Relaxed surfaces of LiN3Zr2 (P-3m1)

Miller indices refer to the conventional cell with roughly a = 3.2 Å, c = 7.5 Å. A slab's termination, or an adsorbate's site, needn't be the most stable one. Unless it was free, the lattice is the bulk crystal's, which may come from another functional.

A (0001) slab (4 Li, 12 N and 8 Zr atoms), relaxed in r2SCAN:
24
Lattice="3.2545 0 0 0 5.637 0 0 0 30.5306" pbc="T T F"
Li 0 0.08 7.919
N 1.627 4.761 8.907
N 0 1.812 9.016
Zr 0 3.713 9.866
Zr 1.627 0.95 10.02
N 1.627 2.841 11.354
N 0 5.621 11.41
Zr 0 1.88 12.839
Zr 1.627 4.693 12.8
N 1.627 0.942 13.8
N 0 3.753 13.808
Li 1.627 2.847 15.267
Li 0 5.609 15.264
N 0 1.876 16.731
N 1.627 4.703 16.723
Zr 1.627 0.939 17.692
Zr 0 3.763 17.731
N 1.627 2.834 19.12
N 0 5.615 19.176
Zr 0 1.868 20.511
Zr 1.627 4.742 20.665
N 1.627 1.007 21.514
N 0 3.695 21.623
Li 1.627 2.738 22.612

A (0001) slab (2 Li, 6 N and 4 Zr atoms), relaxed in r2SCAN with the first 4 atoms held:
12
Lattice="3.2545 0 0 -1.6273 2.8185 0 0 0 29.0683" pbc="T T F"
Zr 0 1.879 12.819
N 1.627 0.94 13.803
Li 0 0 15.265
N 0 1.879 16.728
Li 0 0 7.841
N 0 1.879 8.835
Zr 1.627 0.94 9.994
N 0 0 11.329
Zr 1.627 0.94 17.77
N 0 0 19.095
Zr 0 1.879 20.669
N 1.627 0.94 21.462
